Relaxed surfaces of La3Ir3O11 (Pn-3)

Miller indices refer to the conventional cell with roughly a = 9.5 Å. A slab's termination, or an adsorbate's site, needn't be the most stable one. Unless it was free, the lattice is the bulk crystal's, which may come from another functional.

A (110) slab (24 Ir, 24 La and 88 O atoms), relaxed in r2SCAN with the first 56 atoms held:
136
Lattice="9.5199 0 0 0 13.4255 0 0 0 29.1043" pbc="T T F"
O 4.368 2.242 12.07
Ir 2.38 2.322 12.104
O 5.152 8.955 12.07
Ir 7.14 9.035 12.104
O 7.14 2.461 12.243
O 2.38 4.286 12.249
O 2.38 9.174 12.243
O 7.14 10.999 12.249
O 2.405 0.309 12.302
O 7.114 7.022 12.302
La 0 0.022 13.158
Ir 5.641 3.379 13.158
Ir 8.639 3.379 13.158
La 0 6.735 13.158
Ir 0.881 10.091 13.158
Ir 3.879 10.091 13.158
O 2.405 6.448 14.015
O 7.114 13.161 14.015
O 2.38 2.471 14.067
O 7.14 4.296 14.074
O 7.14 9.184 14.067
O 2.38 11.008 14.074
Ir 2.38 4.435 14.213
O 4.368 4.515 14.247
Ir 7.14 11.148 14.213
O 5.152 11.228 14.247
O 0.392 4.469 14.293
O 9.128 11.181 14.293
O 5.574 1.968 14.533
O 3.946 8.681 14.533
O 8.705 2.007 14.571
O 0.814 8.719 14.571
La 3.674 0.022 14.683
La 5.846 6.735 14.683
O 1.376 0.029 15.097
O 8.144 6.742 15.097
Ir 7.14 1.084 15.457
Ir 2.38 7.796 15.457
O 2.354 4.241 16.227
O 7.165 10.953 16.227
O 5.845 0.028 16.515
O 8.435 0.028 16.515
O 3.384 1.446 16.511
La 1.086 1.86 16.518
La 4.76 3.384 16.515
La 8.434 4.908 16.512
O 6.136 5.322 16.519
O 1.085 6.74 16.515
O 3.675 6.74 16.515
O 6.136 8.159 16.511
La 8.434 8.572 16.518
La 4.76 10.097 16.515
La 1.086 11.621 16.512
O 3.384 12.035 16.519
O 7.165 2.528 16.803
O 2.354 9.24 16.803
La 5.662 0.245 8.146
La 3.858 6.957 8.146
O 7.895 0.275 8.237
O 1.625 6.988 8.237
O 3.767 2.246 8.299
O 5.754 8.958 8.3
O 1.033 2.873 8.984
O 8.488 9.586 8.985
Ir 2.375 1.532 9.325
Ir 7.145 8.244 9.326
O 7.27 4.18 9.526
O 2.251 10.892 9.526
La 0.968 5.206 9.623
O 3.396 5.315 9.623
La 8.552 11.918 9.623
O 6.124 12.028 9.623
O 3.617 0.018 9.781
O 6.075 1.51 9.848
O 5.902 6.729 9.781
O 3.445 8.223 9.848
O 1.044 0.203 9.889
La 8.44 2.024 9.913
O 8.477 6.916 9.888
La 1.08 8.737 9.913
La 4.955 3.544 9.979
La 4.566 10.256 9.979
Ir 7.181 5.675 10.855
Ir 2.339 12.388 10.855
O 8.086 0.054 11.233
O 1.434 6.766 11.233
La 5.869 0.036 11.709
La 3.651 6.749 11.709
O 8.733 4.774 11.755
O 5.593 4.886 11.845
O 0.787 11.486 11.755
O 3.927 11.598 11.844
O 0.399 2.284 12.053
O 9.121 8.997 12.053
Ir 2.354 5.696 17.583
Ir 7.166 12.409 17.583
O 1.341 0.035 17.977
O 8.179 6.748 17.977
La 3.69 0.054 18.428
O 0.8 4.778 18.439
O 3.923 4.829 18.445
La 5.83 6.767 18.428
O 5.597 11.542 18.445
O 8.72 11.491 18.439
O 9.097 2.355 18.669
O 0.423 9.068 18.669
O 5.106 2.252 18.827
Ir 7.103 2.274 18.807
Ir 2.417 8.987 18.807
O 4.414 8.965 18.827
O 6.996 4.234 18.877
O 2.525 10.947 18.877
O 7.207 0.318 18.985
O 2.375 2.526 18.963
O 2.313 7.031 18.985
O 7.145 9.239 18.963
La 0.072 0.07 19.916
Ir 0.832 3.38 19.906
Ir 3.848 3.492 19.864
La 9.448 6.782 19.916
Ir 8.687 10.093 19.906
Ir 5.672 10.205 19.864
O 7.124 6.373 20.599
O 2.396 13.085 20.599
O 7.275 2.486 20.708
O 2.304 4.344 20.689
O 2.245 9.199 20.708
O 7.216 11.057 20.689
Ir 7.067 4.471 20.778
O 9.019 4.536 20.825
O 0.501 11.249 20.825
Ir 2.453 11.184 20.778
O 5.211 4.288 20.898
O 4.309 11.001 20.899
O 0.684 2.06 21.129
O 8.836 8.773 21.129

A (110) slab (24 Ir, 24 La and 88 O atoms), relaxed in r2SCAN with the first 58 atoms held:
136
Lattice="9.5199 0 0 0 13.4255 0 0 0 28.826" pbc="T T F"
O 0.392 2.288 12.024
O 9.128 9.001 12.024
O 4.368 2.242 12.07
Ir 2.38 2.322 12.104
O 5.152 8.955 12.07
Ir 7.14 9.035 12.104
O 7.14 2.461 12.243
O 2.38 4.286 12.249
O 2.38 9.174 12.243
O 7.14 10.999 12.249
O 2.405 0.309 12.302
O 7.114 7.022 12.302
La 0 0.022 13.158
Ir 5.641 3.379 13.158
Ir 8.639 3.379 13.158
La 0 6.735 13.158
Ir 0.881 10.091 13.158
Ir 3.879 10.091 13.158
O 2.405 6.448 14.015
O 7.114 13.161 14.015
O 2.38 2.471 14.067
O 7.14 4.296 14.074
O 7.14 9.184 14.067
O 2.38 11.008 14.074
Ir 2.38 4.435 14.213
O 4.368 4.515 14.247
Ir 7.14 11.148 14.213
O 5.152 11.228 14.247
O 0.392 4.469 14.293
O 9.128 11.181 14.293
O 5.574 1.968 14.533
O 3.946 8.681 14.533
O 8.705 2.007 14.571
O 0.814 8.719 14.571
La 3.674 0.022 14.683
La 5.846 6.735 14.683
O 1.376 0.029 15.097
O 8.144 6.742 15.097
Ir 7.14 1.084 15.457
Ir 2.38 7.796 15.457
O 2.354 4.241 16.227
O 7.165 10.953 16.227
O 5.845 0.028 16.515
O 8.435 0.028 16.515
O 3.384 1.446 16.511
La 1.086 1.86 16.518
La 4.76 3.384 16.515
La 8.434 4.908 16.512
O 6.136 5.322 16.519
O 1.085 6.74 16.515
O 3.675 6.74 16.515
O 6.136 8.159 16.511
La 8.434 8.572 16.518
La 4.76 10.097 16.515
La 1.086 11.621 16.512
O 3.384 12.035 16.519
O 7.165 2.528 16.803
O 2.354 9.24 16.803
O 3.905 2.005 7.946
O 5.616 8.718 7.946
La 5.648 0.137 8.073
La 3.873 6.849 8.073
O 7.911 0.022 8.265
O 0.852 2.46 8.312
O 1.609 6.734 8.265
O 8.669 9.174 8.313
Ir 2.305 1.329 8.794
Ir 7.216 8.042 8.794
O 7.284 4.114 9.575
O 3.469 5.254 9.636
O 5.973 6.664 9.6
O 2.236 10.827 9.575
O 6.051 11.967 9.636
O 3.547 13.377 9.6
La 1.09 4.978 9.672
La 8.431 11.69 9.672
O 1.042 0.084 9.78
O 6.107 1.417 9.791
La 8.481 1.836 9.801
O 8.478 6.797 9.78
O 3.414 8.13 9.791
La 1.039 8.549 9.801
La 4.905 3.393 9.899
La 4.615 10.105 9.899
O 2.491 2.631 10.209
O 7.029 9.344 10.209
Ir 7.204 5.65 10.784
Ir 2.316 12.362 10.784
O 1.429 6.682 11.19
O 8.091 13.394 11.19
La 3.656 6.681 11.68
La 5.864 13.394 11.68
O 5.602 4.838 11.77
O 8.743 4.785 11.759
O 0.777 11.498 11.759
O 3.918 11.551 11.77
Ir 2.352 5.697 17.584
Ir 7.168 12.41 17.584
O 1.35 0.054 17.976
O 8.17 6.766 17.977
O 0.738 4.788 18.348
O 8.782 11.5 18.348
La 3.709 0.034 18.422
La 5.81 6.747 18.422
O 3.93 4.808 18.478
O 5.59 11.521 18.478
O 9.214 2.405 18.652
O 0.306 9.118 18.652
O 5.215 2.24 18.825
Ir 7.207 2.28 18.812
Ir 2.313 8.993 18.812
O 4.305 8.952 18.825
O 7.088 4.258 18.883
O 2.431 10.971 18.883
O 7.291 0.303 19.001
O 2.229 7.016 19.001
O 2.472 2.497 19.064
O 7.048 9.21 19.064
Ir 0.982 3.552 19.831
Ir 8.538 10.265 19.831
La 0.128 0.207 19.854
Ir 4.014 3.444 19.901
La 9.392 6.92 19.854
Ir 5.506 10.156 19.901
O 7.209 6.416 20.622
O 2.311 13.129 20.622
O 7.502 2.481 20.709
O 2.018 9.194 20.709
Ir 7.234 4.485 20.793
O 9.174 4.571 20.828
Ir 2.286 11.197 20.793
O 0.346 11.284 20.828
O 2.451 4.056 20.904
O 5.373 4.221 20.947
O 7.068 10.769 20.904
O 4.146 10.934 20.947

A (100) slab (24 Ir, 24 La and 88 O atoms, net moment 4.3 μB), relaxed in r2SCAN with the first 73 atoms held:
136
Lattice="9.4854 0 0 0 9.5199 0 0 0 34.2426" pbc="T T F"
Ir 7.114 2.38 12.091
O 7.147 0.392 12.171
O 7.081 4.368 12.171
O 3.934 7.114 12.571
O 0.809 7.165 12.571
La 4.743 0 12.973
La 0 4.76 12.973
O 5.552 2.405 13.375
O 8.676 2.354 13.375
O 2.404 5.152 13.775
O 2.339 9.128 13.775
Ir 2.371 7.14 13.855
La 5.822 5.846 14.05
La 8.406 8.434 14.05
O 2.371 2.38 14.052
O 8.119 6.136 14.347
O 6.109 8.144 14.347
O 0.402 0.814 15.321
Ir 2.371 0.881 15.348
O 7.114 1.085 15.348
Ir 5.619 2.38 15.348
Ir 8.609 2.38 15.348
O 7.114 3.675 15.348
Ir 2.371 3.879 15.348
O 4.341 3.946 15.321
O 1.087 7.14 15.348
O 3.656 7.14 15.348
O 4.341 0.814 15.376
O 0.402 3.946 15.376
O 6.109 6.136 16.349
O 8.119 8.144 16.349
O 2.371 2.38 16.644
La 8.406 5.846 16.647
La 5.822 8.434 16.647
Ir 2.371 7.14 16.841
O 2.339 5.152 16.921
O 2.404 9.128 16.921
O 5.552 2.354 17.321
O 8.676 2.405 17.321
La 0 0 17.724
La 4.743 4.76 17.724
O 0.809 7.114 18.126
O 3.934 7.165 18.126
O 7.081 0.392 18.526
O 7.147 4.368 18.526
Ir 7.114 2.38 18.606
La 3.664 1.086 18.8
La 1.079 3.674 18.8
O 7.114 7.14 18.803
O 1.367 1.376 19.098
O 3.376 3.384 19.098
O 5.83 2.38 20.099
O 8.399 2.38 20.099
O 5.145 5.574 20.126
Ir 7.114 5.641 20.099
O 9.083 5.574 20.071
O 2.371 5.845 20.099
Ir 0.877 7.14 20.099
Ir 3.866 7.14 20.099
O 2.371 8.435 20.099
Ir 7.114 8.639 20.099
O 5.145 8.705 20.071
O 9.083 8.705 20.126
O 3.376 1.376 21.1
O 1.367 3.384 21.1
La 1.079 1.086 21.397
La 3.664 3.674 21.397
O 7.114 7.14 21.395
Ir 7.114 2.38 21.592
O 7.147 0.392 21.672
O 7.081 4.368 21.672
O 3.934 7.114 22.072
O 0.809 7.165 22.072
O 8.673 2.305 7.94
O 5.555 2.455 7.94
La 9.329 0.012 8.448
La 4.899 4.747 8.448
O 3.939 7.003 8.724
O 0.804 7.277 8.724
O 7.071 0.391 9.047
O 7.157 4.369 9.047
Ir 7.114 2.38 9.076
O 1.487 1.271 9.308
O 3.256 3.489 9.308
O 7.114 7.14 9.347
La 3.934 1.103 9.367
La 0.809 3.657 9.367
O 8.462 2.341 10.577
O 5.766 2.419 10.577
O 9.123 5.567 10.615
Ir 7.141 5.651 10.614
Ir 3.855 7.124 10.574
Ir 0.888 7.156 10.574
Ir 7.087 8.629 10.614
O 5.105 8.713 10.615
O 5.116 5.518 10.685
O 2.347 5.816 10.679
O 2.396 8.464 10.679
O 9.112 8.762 10.685
O 3.388 1.439 11.546
O 1.355 3.321 11.546
La 1.13 1.036 11.896
La 3.613 3.724 11.896
O 7.114 7.14 11.898
La 0.021 4.789 22.446
La 4.721 9.491 22.446
O 5.556 2.383 22.832
O 8.672 2.377 22.832
O 2.395 5.147 23.31
Ir 2.371 7.14 23.318
O 2.348 9.133 23.31
O 2.371 2.38 23.609
La 5.754 5.812 23.697
La 8.474 8.468 23.697
O 8.101 6.119 23.867
O 6.127 8.161 23.867
O 0.397 0.822 24.678
O 4.345 3.938 24.678
O 4.357 0.846 24.85
Ir 8.637 2.34 24.763
Ir 5.592 2.42 24.763
O 0.385 3.914 24.85
O 1.024 7.111 24.803
O 3.718 7.169 24.803
Ir 2.35 0.875 24.92
Ir 2.392 3.884 24.92
O 7.085 1.121 25.011
O 7.143 3.639 25.011
La 8.377 5.801 26.035
O 6.142 6.216 25.98
O 8.086 8.064 25.98
La 5.851 8.479 26.035
O 2.371 2.38 26.14
Ir 2.371 7.14 26.215
O 2.363 5.255 26.266
O 2.38 9.025 26.266

A (111) slab (24 Ir, 24 La and 88 O atoms), relaxed in r2SCAN:
136
Lattice="13.4255 0 0 -6.7017 11.6486 0 0 0 27.3443" pbc="T T F"
O 0 0.028 7.831
O 4.978 2.364 8.849
O 8.926 3.187 8.848
O 6.213 6.162 8.841
La 0.129 2.167 8.896
O 2.49 6.286 8.934
La -4.905 10.489 8.903
La 4.821 10.718 8.878
Ir 5.626 0.636 9.029
Ir 10.098 4.618 9.021
O -2.51 6.357 8.98
Ir 4.39 6.505 9.013
O -0.016 10.658 9.025
O 1.974 3.493 9.472
O -4.696 8.233 9.472
O 2.727 11.625 9.465
O -1.828 3.756 9.708
O 4.398 8.223 9.695
O -2.572 11.385 9.696
La 6.705 3.914 9.968
O 1.481 0.791 10.095
O 12.005 0.935 10.086
O 7.076 1.126 10.132
O 8.934 5.615 10.119
O 6.632 9.992 10.09
O 4.139 5.015 10.158
O 0.261 5.435 10.395
O -2.159 8.737 10.393
O 1.9 9.185 10.378
Ir 2.182 5.149 10.462
Ir -3.369 7.217 10.467
Ir 1.201 10.998 10.46
La 9.941 1.875 10.897
La 3.327 2.104 10.909
La 6.856 7.728 10.894
La 0.002 7.789 10.949
Ir 3.41 8.531 11.445
Ir -1.067 4.466 11.455
Ir -2.334 10.371 11.452
O 0.022 2.808 11.573
O -4.305 10.267 11.563
O 4.297 10.294 11.575
O 5.309 3.084 11.725
O 8.123 3.113 11.726
O 6.696 5.534 11.728
O -2.042 6.252 11.678
O 2.358 6.786 11.661
O -0.301 10.331 11.682
La -0.009 0.023 11.804
O 8.624 0.107 12.181
O 2.454 4.138 12.186
O 9.045 7.468 12.186
O 4.43 0.401 12.491
O 10.884 3.671 12.485
O 4.828 7.639 12.493
O 11.215 0.92 12.982
O 1.873 1.471 12.977
O 7.032 9.308 12.979
La 6.69 1.788 13.074
O -0.114 4.934 13.111
La 4.879 4.98 13.074
La 8.545 4.953 13.082
O 2.528 9.128 13.107
O -2.418 9.315 13.116
Ir 0.996 3.274 13.222
O 0 7.788 13.223
Ir -4.4 9.171 13.214
Ir 3.388 10.916 13.212
Ir 3.311 0.776 14.132
Ir 11.099 2.521 14.13
O 6.7 3.904 14.121
Ir 5.704 8.418 14.122
O 9.118 2.377 14.228
O 4.172 2.564 14.237
O 6.814 6.758 14.233
La -1.845 6.739 14.262
La 1.821 6.713 14.27
La 0.01 9.904 14.27
O -0.332 2.384 14.364
O 4.827 10.221 14.366
O -4.516 10.772 14.362
O 1.872 4.053 14.85
O -4.184 8.021 14.859
O 2.27 11.291 14.853
O -2.345 4.224 15.158
O 4.246 7.553 15.158
O -1.924 11.585 15.163
La 13.411 0.02 15.54
O 0.003 6.158 15.616
O -1.423 8.579 15.618
O 1.391 8.608 15.619
O 7.001 1.361 15.662
O 4.342 4.906 15.683
O 8.741 5.44 15.666
O 2.402 1.398 15.769
O 11.005 1.425 15.781
O 6.678 8.884 15.771
Ir 9.034 1.321 15.892
Ir 3.29 3.161 15.899
Ir 7.767 7.226 15.889
La 6.698 3.903 16.395
La -0.156 3.964 16.45
La 3.373 9.587 16.435
La -3.241 9.817 16.448
Ir 5.499 0.694 16.884
Ir 10.069 4.476 16.877
O 6.439 6.257 16.949
Ir 4.518 6.543 16.882
O 4.8 2.507 16.966
O 8.86 2.955 16.952
O -2.235 6.078 17.225
O 2.561 6.677 17.186
O -0.376 10.566 17.213
O 5.219 10.901 17.249
O 0.068 1.7 17.253
O -5.305 10.757 17.258
La -0.005 7.778 17.376
O 9.272 0.307 17.648
O 2.302 3.47 17.649
O 8.528 7.936 17.636
O 3.973 0.067 17.879
O 11.396 3.46 17.872
O 4.726 8.199 17.872
O 6.717 1.034 18.318
Ir 2.309 5.188 18.331
Ir -3.399 7.073 18.324
Ir 1.075 11.056 18.315
La 11.605 1.204 18.44
O 9.21 5.335 18.365
O 4.209 5.407 18.41
La 6.57 9.526 18.449
La 1.879 0.975 18.465
O 0.486 5.53 18.503
O -2.226 8.505 18.496
O 1.722 9.328 18.495
O 13.402 0.016 19.512
